Relaxed structures from a DFT study of a Si dangling bond (backed by two Si and one Ge) near the interface of HfO2/SiO2 on Si0.5Ge0.5(001) strained to Si

They can include metastable forms and reference structures, such as a clean host or a free molecule. Learned potentials proposed many of the starting structures, and made any amorphous part.

A periodic cell (Ge80H7Hf66O260Si164, charge -1), relaxed in HSE06:
577
Lattice="10.8885 10.8885 0 -10.8885 10.8885 0 1.0953 -0.3708 38.3968" pbc="T T T"
O -8.041 13.616 0.013
O 2.856 13.603 0.011
O -2.561 8.1 0.065
Si -1.722 14.563 0.079
O -2.572 18.993 0.069
Si -1.433 9.268 0.157
Si -6.854 9.43 0.238
Si 4.035 9.426 0.248
Si -6.845 14.718 0.18
Si 4.022 14.728 0.173
Si 1.969 17.935 0.249
Si -1.428 20.137 0.153
Si 1.603 1.718 0.278
Si 1.971 7.046 0.253
Si 1.581 12.621 0.29
Si -3.672 6.959 0.357
Si -3.335 12.764 0.416
Si -3.651 17.813 0.369
Si -1.783 3.598 0.458
Si 7.473 12.678 0.451
Si 0.205 8.102 1.447
Si 0.199 18.973 1.449
Ge -5.284 8.22 1.537
Ge 5.608 8.197 1.53
Si -8.053 10.969 1.51
Si 2.824 10.97 1.507
Si -5.22 13.615 1.54
Si 3.023 5.468 1.577
Si -2.428 10.943 1.554
Si 8.464 10.907 1.58
Si 5.636 13.624 1.558
Ge -0.03 13.737 1.568
Si -2.524 16.185 1.593
Si 3.004 16.352 1.581
Ge 0.07 2.783 1.676
Si -2.582 5.397 1.694
Si -1.126 6.781 2.935
Ge -9.355 9.501 2.883
Ge 1.537 9.506 2.894
Ge -3.87 9.603 2.937
Si -6.628 12.268 2.904
Si 4.244 12.251 2.916
Ge 1.501 15.042 2.937
Si -1.152 17.622 2.895
Ge 1.547 4.184 2.98
Ge -6.583 6.827 3.016
Ge 4.31 6.828 3.028
Ge 7.003 9.576 2.95
Ge -3.948 14.985 3.03
Ge -1.145 1.304 3.106
Ge -3.97 4.08 3.071
Ge -1.123 12.221 3.061
Si -2.51 8.159 4.293
Si -5.31 10.906 4.339
Si 5.576 10.9 4.345
Si -7.975 13.615 4.305
Si 2.889 13.619 4.287
Si -2.505 19.017 4.276
Si -2.538 2.723 4.419
Si 0.161 5.478 4.408
Si -7.973 8.211 4.356
Si 2.915 8.211 4.359
Ge -10.637 10.823 4.449
Ge 0.239 10.842 4.432
Si -2.533 13.616 4.383
Si 0.156 16.359 4.386
Ge -5.27 5.479 4.493
Ge 5.633 5.463 4.479
Ge -3.905 12.24 5.742
Ge 1.558 17.711 5.742
Ge 1.606 1.394 5.802
Si -1.175 4.088 5.787
Ge 4.185 4.086 5.792
Ge 1.565 6.83 5.757
Ge -3.831 6.862 5.821
Ge 7.053 6.855 5.816
Si -6.621 9.545 5.765
Ge -1.217 9.501 5.779
Si 4.265 9.542 5.772
Ge 9.665 9.479 5.771
Ge 6.973 12.229 5.758
Ge 1.602 12.279 5.797
Si -1.179 14.972 5.77
Ge 4.168 14.969 5.782
Si 0.16 2.723 7.181
Si -2.502 5.437 7.197
Si 2.894 5.488 7.195
Si -5.281 8.192 7.183
Ge 0.178 8.157 7.204
Si 5.609 8.188 7.182
Si -7.939 10.894 7.191
Si -2.541 10.906 7.165
Si 2.946 10.896 7.191
Si 8.351 10.893 7.165
Ge -5.273 13.616 7.17
Si 0.157 13.614 7.172
Ge 5.604 13.619 7.17
Si -2.499 16.321 7.189
Si 2.89 16.379 7.19
Ge 0.181 19.038 7.2
Ge -3.902 4.099 8.596
Ge 1.546 4.101 8.567
Si -6.622 6.81 8.569
Ge -1.197 6.802 8.641
Si 4.269 6.81 8.572
Ge -9.327 9.547 8.596
Ge -3.873 9.535 8.574
Ge 1.561 9.55 8.599
Ge 7.015 9.53 8.577
Si -1.198 12.249 8.555
Si 9.689 12.243 8.555
Ge -6.623 12.267 8.623
Ge 4.26 12.266 8.626
Ge -3.896 14.989 8.596
Ge 1.544 14.988 8.562
Ge -1.198 17.686 8.636
Si 2.939 2.803 9.988
Si 5.59 5.45 9.983
Si -7.944 8.166 9.971
Si -2.538 8.196 10.028
Si 2.945 8.166 9.972
Si 8.352 8.192 10.027
Ge -5.214 10.91 10.029
Si 0.108 10.873 9.953
Ge 5.675 10.91 10.028
Si 10.998 10.87 9.953
Si -2.547 13.579 9.97
Si 8.339 13.577 9.967
Si 2.936 13.694 9.988
Ge 0.189 16.321 10.049
Si 5.587 16.34 9.983
Ge 0.188 5.433 10.051
Ge 1.543 1.363 11.227
Ge 1.542 12.253 11.228
Ge -1.268 4.066 11.402
Si 4.292 4.117 11.435
Ge -3.923 6.804 11.377
Ge 1.588 6.848 11.424
Ge 6.966 6.803 11.377
Ge -6.59 9.513 11.402
Si -1.209 9.544 11.431
Ge 4.298 9.513 11.402
Si 9.68 9.543 11.43
Ge -1.266 14.956 11.403
Si 4.29 15.006 11.435
Ge 1.588 17.736 11.423
Ge -3.855 12.272 11.497
Ge 7.032 12.272 11.497
Si -7.969 10.971 12.639
Si 2.919 10.972 12.638
Ge 0.156 2.633 12.694
Ge 0.157 13.523 12.696
Si -2.595 5.467 12.808
Si 2.974 5.508 12.82
Si 0.158 8.189 12.791
Si -2.595 16.355 12.81
Si 2.974 16.397 12.82
Si 0.158 19.077 12.791
Ge -5.22 8.168 12.902
Ge 5.669 8.168 12.901
Si -2.55 10.832 12.913
Si 8.339 10.831 12.912
Si -5.273 13.637 12.867
Si 5.614 13.638 12.866
Ge 1.548 4.07 14.005
Ge -9.28 9.603 14.03
Ge 1.609 9.604 14.029
Ge 1.548 14.96 14.008
Si -1.204 6.821 14.149
Si -6.651 12.205 14.141
Si 4.237 12.206 14.141
Si -1.203 17.71 14.15
Ge 9.747 12.171 14.25
Ge -1.142 12.172 14.251
Ge -3.932 15.011 14.301
Ge 6.956 15.011 14.3
Ge 4.206 6.883 14.375
Ge 4.205 17.771 14.376
Ge -3.859 9.513 14.468
Ge 7.03 9.513 14.467
Si -0.003 5.218 15.329
Si -0.003 16.108 15.331
Si 2.634 2.508 15.367
Si 2.635 13.396 15.368
Si 0.55 0.191 15.512
Si -2.194 2.979 15.479
Si -7.625 8.797 15.518
Si 3.264 8.798 15.517
Si -5.834 10.446 15.494
Si 5.055 10.447 15.493
Si 0.55 11.08 15.512
Si -2.194 13.869 15.481
Si -5.04 5.773 15.652
Si 5.848 5.774 15.652
Si -2.628 7.825 15.766
Si 8.261 7.826 15.767
O 1.564 1.402 15.915
O -1.085 4.111 15.93
O 1.564 12.29 15.916
O -1.085 15 15.932
O -3.826 6.771 16.086
O 7.063 6.771 16.086
H 0.743 5.863 16.43
H 0.741 16.755 16.433
O 3.09 3.294 16.716
O 3.091 14.182 16.718
O -2.731 13.116 16.826
O 8.156 13.116 16.824
O 0.333 10.277 16.926
H -5.589 10.923 16.886
H 5.299 10.923 16.886
O 0.333 21.166 16.926
O 2.511 8.694 17.001
O 2.51 19.58 17.001
O 5.145 5.406 17.071
O 5.145 16.292 17.07
O -1.931 8.061 17.245
O -1.93 18.949 17.246
Si 1.311 9.376 17.871
Si 1.31 20.264 17.871
Si 2.611 3.369 18.258
O -0.818 5.911 18.328
Si -3.008 13.614 18.335
Si 7.881 13.613 18.334
Si 2.611 14.257 18.26
O -4.396 14.439 18.273
O 6.491 14.437 18.273
O -0.818 16.801 18.333
O 1.094 3.978 18.376
O 1.094 14.867 18.376
Si 5.327 4.647 18.471
Si -1.064 7.5 18.507
O 0.37 8.244 18.538
Si 5.327 15.534 18.471
Si -1.065 18.389 18.509
O 0.369 19.134 18.54
O -1.635 3.474 18.801
O -1.635 14.363 18.803
O -8.204 12.78 18.884
O 2.684 12.78 18.885
O 3.837 4.198 18.951
Si -0.355 4.487 18.963
O -8.898 10.253 19.047
O 1.989 10.253 19.047
O 3.837 15.086 18.952
Si -0.354 15.376 18.966
O -3.387 12.384 19.285
O 7.502 12.382 19.283
O -4.947 5.579 19.642
O 5.942 5.58 19.643
O -1.84 7.757 19.939
Si -8.798 11.653 19.857
Si 2.089 11.653 19.858
O -1.842 18.647 19.941
O 0.589 1.275 20.227
O 0.588 12.164 20.228
O -4.196 10.082 20.305
O 6.694 10.08 20.304
O -0.138 4.711 20.537
O -0.136 15.598 20.539
Si -3.329 11.44 20.579
Si 7.561 11.439 20.578
O 9.153 11.149 20.78
O -1.737 11.15 20.782
Si -4.484 5.193 21.146
Si -4.483 16.082 21.147
O -7.927 11.498 21.2
O 2.96 11.497 21.201
Si -0.474 1.036 21.391
O -3.04 4.539 21.412
Si -0.476 11.926 21.392
O -3.039 15.428 21.412
Si -1.659 7.992 21.538
Si -1.66 18.881 21.539
Hf -4.862 8.804 21.63
Hf 6.027 8.804 21.63
O -4.484 6.667 21.842
O 6.405 6.666 21.844
O -5.582 15.054 21.784
O 5.305 15.054 21.783
O -0.494 8.945 21.931
O -0.495 19.833 21.933
O 3.281 5.773 22.005
O -3.793 12.106 21.966
O 7.097 12.105 21.964
O 3.28 16.661 22.005
O -0.831 2.419 22.233
Hf -1.145 4.471 22.151
O -6.708 8.242 22.206
O 4.182 8.241 22.208
O -0.831 13.308 22.235
Hf -1.145 15.36 22.153
O -1.545 6.579 22.384
O -3.002 8.565 22.359
O 7.886 8.566 22.361
O -1.547 17.467 22.385
O 2.877 3.165 22.516
Si 3.914 4.383 22.537
O 1.588 7.714 22.483
O 2.876 14.053 22.515
Si 3.913 15.271 22.537
O 1.588 18.602 22.484
O 0.174 0.283 22.67
Si 3.049 7.202 22.705
O 0.173 11.171 22.671
Si 3.049 18.091 22.704
O -5.443 10.268 22.91
O 5.446 10.268 22.908
Hf -7.724 11.938 23.116
Hf 3.163 11.938 23.116
O 0.416 4.815 23.478
Hf 0.725 9.244 23.458
O 0.416 15.705 23.48
Hf 0.726 20.131 23.459
O -8.267 9.97 23.612
O 2.621 9.97 23.612
Hf -3.277 6.648 23.655
Hf -3.277 17.536 23.658
Hf -4.281 11.749 23.858
Hf 6.607 11.749 23.856
O -5.968 12.838 23.908
O 4.92 12.839 23.906
O 1.608 1.829 24.052
O 1.607 12.718 24.053
O 3.867 4.619 24.189
O -4.388 5.025 24.156
O 3.866 15.506 24.188
O -4.387 15.913 24.158
Hf -0.426 1.552 24.287
O -2.005 4.879 24.273
Hf -0.426 12.44 24.289
O -2.456 12.884 24.335
O 8.433 12.884 24.333
O -2.005 15.767 24.275
O 3.382 7.228 24.376
O -4.976 7.625 24.375
O 5.913 7.623 24.378
O 3.382 18.116 24.375
Hf 1.87 3.841 24.509
Hf -6.416 9.208 24.459
Hf 4.473 9.207 24.458
Hf 1.869 14.729 24.511
O 0.603 7.838 24.99
O 0.603 18.726 24.991
Hf -0.434 6.042 25.062
O -2.128 7.453 25.111
O -0.222 10.619 25.067
O 10.667 10.619 25.066
Hf -0.435 16.93 25.067
O -2.127 18.339 25.115
O -4.641 10.169 25.227
O 6.249 10.169 25.225
Hf 5.075 5.932 25.325
Hf -3.361 14.509 25.349
Hf 7.527 14.509 25.345
Hf 5.074 16.822 25.322
O -7.15 11.232 25.394
O 3.74 11.232 25.392
O 0.144 3.077 25.591
O 0.143 13.966 25.593
O 1.406 5.496 25.785
O 1.406 16.383 25.788
O -4.285 12.578 25.86
O 6.604 12.578 25.858
Hf -6.321 13.088 26.043
Hf 4.567 13.089 26.041
O 2.743 3.014 26.221
O 2.743 13.902 26.223
Hf 2.186 7.328 26.342
O -5.275 14.908 26.261
O 5.614 14.909 26.259
Hf 2.187 18.215 26.343
O -7.15 8.786 26.357
O 3.738 8.787 26.356
O -4.159 6.279 26.657
O 6.731 6.276 26.662
O 3.784 6.039 26.838
O 3.786 16.928 26.838
O -1.071 6.007 26.936
O -2.253 9.778 26.853
O 8.638 9.775 26.854
O -1.071 16.894 26.941
Hf -2.556 7.591 27.114
Hf 8.333 7.589 27.118
Hf -0.333 10.436 27.124
Hf 10.557 10.435 27.123
Hf -4.037 10.654 27.091
Hf 6.854 10.653 27.088
O 1.487 0.78 27.184
O -2.872 3.764 27.237
O 1.311 9.129 27.202
Hf -7.84 10.479 27.245
Hf 3.047 10.48 27.243
O 1.486 11.669 27.183
O -2.872 14.652 27.242
O 1.311 20.017 27.204
O -0.929 1.464 27.371
O -0.93 12.353 27.374
Hf 0.968 2.718 27.495
Hf 0.966 13.606 27.498
O -6.163 11.789 27.675
O 4.724 11.791 27.673
O -4.353 8.83 27.891
O 6.534 8.831 27.89
Hf -4.346 4.927 28.227
Hf -4.343 15.814 28.234
O -0.883 7.943 28.349
O 1.976 6.911 28.396
O 1.977 17.8 28.397
O -0.884 18.83 28.354
O -0.471 3.922 28.529
O -3.596 12.039 28.514
O 7.292 12.038 28.511
O -0.472 14.811 28.534
O 2.275 3.793 28.646
O 2.273 14.682 28.648
Hf -1.983 13.393 28.718
Hf 8.904 13.395 28.71
Hf 3.41 5.477 28.823
O -5.944 14.574 28.797
O 4.942 14.575 28.791
Hf 3.41 16.364 28.824
O -2.833 6.185 28.873
O -2.833 17.072 28.88
Hf -0.902 5.865 29.08
Hf -0.902 16.751 29.088
O -5.637 6.402 29.174
O 5.25 6.403 29.174
O -8.088 9.729 29.206
O 2.801 9.73 29.203
O -0.235 10.335 29.2
O 10.653 10.336 29.198
Hf 0.862 8.518 29.31
Hf 0.861 19.405 29.311
Hf -5.256 12.781 29.543
Hf 5.628 12.78 29.535
O 0.954 1.876 29.682
Hf -5.086 8.339 29.722
Hf 5.799 8.342 29.721
O 0.953 12.763 29.681
O -3.553 14.364 29.745
O 7.331 14.365 29.737
O -5.446 10.494 29.978
O 5.439 10.496 29.977
O -7.125 12.405 30.221
O 3.762 12.408 30.219
O 0.209 6.94 30.437
O 0.211 17.828 30.439
Hf 2.388 2.977 30.532
Hf 2.384 13.867 30.535
O -1.583 12.764 30.597
O 9.301 12.767 30.594
O 2.928 5.11 30.702
O -3.476 8.216 30.704
O 7.411 8.225 30.7
O 2.929 15.999 30.702
Hf -7.241 10.377 30.853
Hf 3.644 10.379 30.852
Hf 0.036 11.379 30.917
Hf 10.925 11.379 30.913
O -1.313 4.656 31.079
O -1.31 15.538 31.097
O -6.442 8.49 31.219
O 4.441 8.49 31.217
O 0.929 9.361 31.214
O 0.924 20.25 31.215
O -5.006 13.398 31.574
O 5.885 13.396 31.571
Hf -2.92 14.138 31.745
Hf 7.961 14.135 31.731
O 1.977 0.851 31.923
O 1.979 11.74 31.921
O 1.095 3.691 31.986
O 1.097 14.579 31.993
Si -0.273 4.498 32.294
Si -3.139 8.406 32.271
Si 7.745 8.41 32.268
Si -0.274 15.378 32.321
O 3.539 3.391 32.389
O -3.781 4.926 32.418
O 3.542 14.281 32.387
O -3.787 15.816 32.42
O -1.682 7.839 32.522
Hf 0.306 7.869 32.481
O -1.686 18.733 32.52
Hf 0.303 18.755 32.483
O 2.431 7.219 32.585
O -3.386 9.948 32.65
O 7.501 9.954 32.648
O -0.979 10.983 32.603
O 9.91 10.993 32.603
O 2.433 18.107 32.584
Hf 2.551 5.193 32.79
Si -6.029 13.493 32.845
Si 4.861 13.493 32.843
Hf 2.546 16.079 32.791
O 0.387 5.813 32.94
O -3.049 12.585 32.94
O 0.391 16.703 32.944
O -7.644 9.844 33.017
O 3.246 9.845 33.016
O 7.842 12.595 32.952
O -4.346 7.59 33.084
O 6.534 7.595 33.076
O -6.608 12.009 33.193
O 4.284 12.008 33.189
O 4.761 5.959 33.268
Hf -6.798 7.956 33.291
Hf 4.09 7.959 33.29
Si -2.446 11.135 33.26
Si 8.442 11.139 33.255
Si -8.115 11.365 33.314
Si 2.775 11.367 33.315
O 4.767 16.846 33.272
O -1.08 3.581 33.396
Si -4.475 5.943 33.427
Si 6.409 5.946 33.427
O -1.074 14.469 33.424
O -5.437 14.2 34.185
O 5.455 14.2 34.182
O 0.319 8.715 34.268
O 0.317 19.609 34.267
O 1.946 0.779 34.626
O 1.952 11.665 34.625
O 2.475 5.213 34.744
O 2.48 16.108 34.743
O -3.67 5.845 34.839
O -3.681 16.751 34.839
O -2.601 10.955 34.876
O 8.293 10.959 34.874
Si -0.873 3.426 35.061
O 3.451 7.623 35.14
Si -0.872 14.318 35.115
O 3.452 18.516 35.14
O 0.648 2.869 35.41
O 0.658 13.751 35.403
O -2.111 13.4 35.542
O -1.221 4.906 35.586
O -1.598 7.456 35.579
O 3.509 13.416 35.65
O 8.817 13.391 35.577
O -1.229 15.817 35.576
O -1.603 18.358 35.578
O 3.507 2.525 35.653
Si -0.106 8.136 35.707
Si -5.754 13.668 35.714
Si 5.13 13.673 35.712
Si -0.11 19.027 35.704
Si 1.984 1.938 35.771
Si -2.367 6.05 35.801
Si 2.477 6.462 35.769
O -4.68 12.436 35.823
O 6.222 12.451 35.826
Si 1.982 12.82 35.778
Si -2.376 16.951 35.804
Si 2.477 17.354 35.768
Si -3.061 12.129 35.892
Si 7.831 12.131 35.885
O 0.97 6.982 36.044
O 0.972 17.881 36.044
O -0.05 9.201 36.956
O -5.424 14.655 36.967
O 5.464 14.661 36.965
O -0.05 20.094 36.956
O 1.903 1.223 37.218
O 2.892 5.894 37.23
O 1.937 12.073 37.207
O 2.9 16.787 37.225
O -2.975 5.955 37.299
O -2.995 16.869 37.295
H -5.166 9.608 37.386
H 5.725 9.608 37.399
O -2.74 11.69 37.392
O 8.151 11.678 37.388
H -0.232 3.645 37.515
O -6.879 7.941 38.228
O 4.008 7.939 38.226
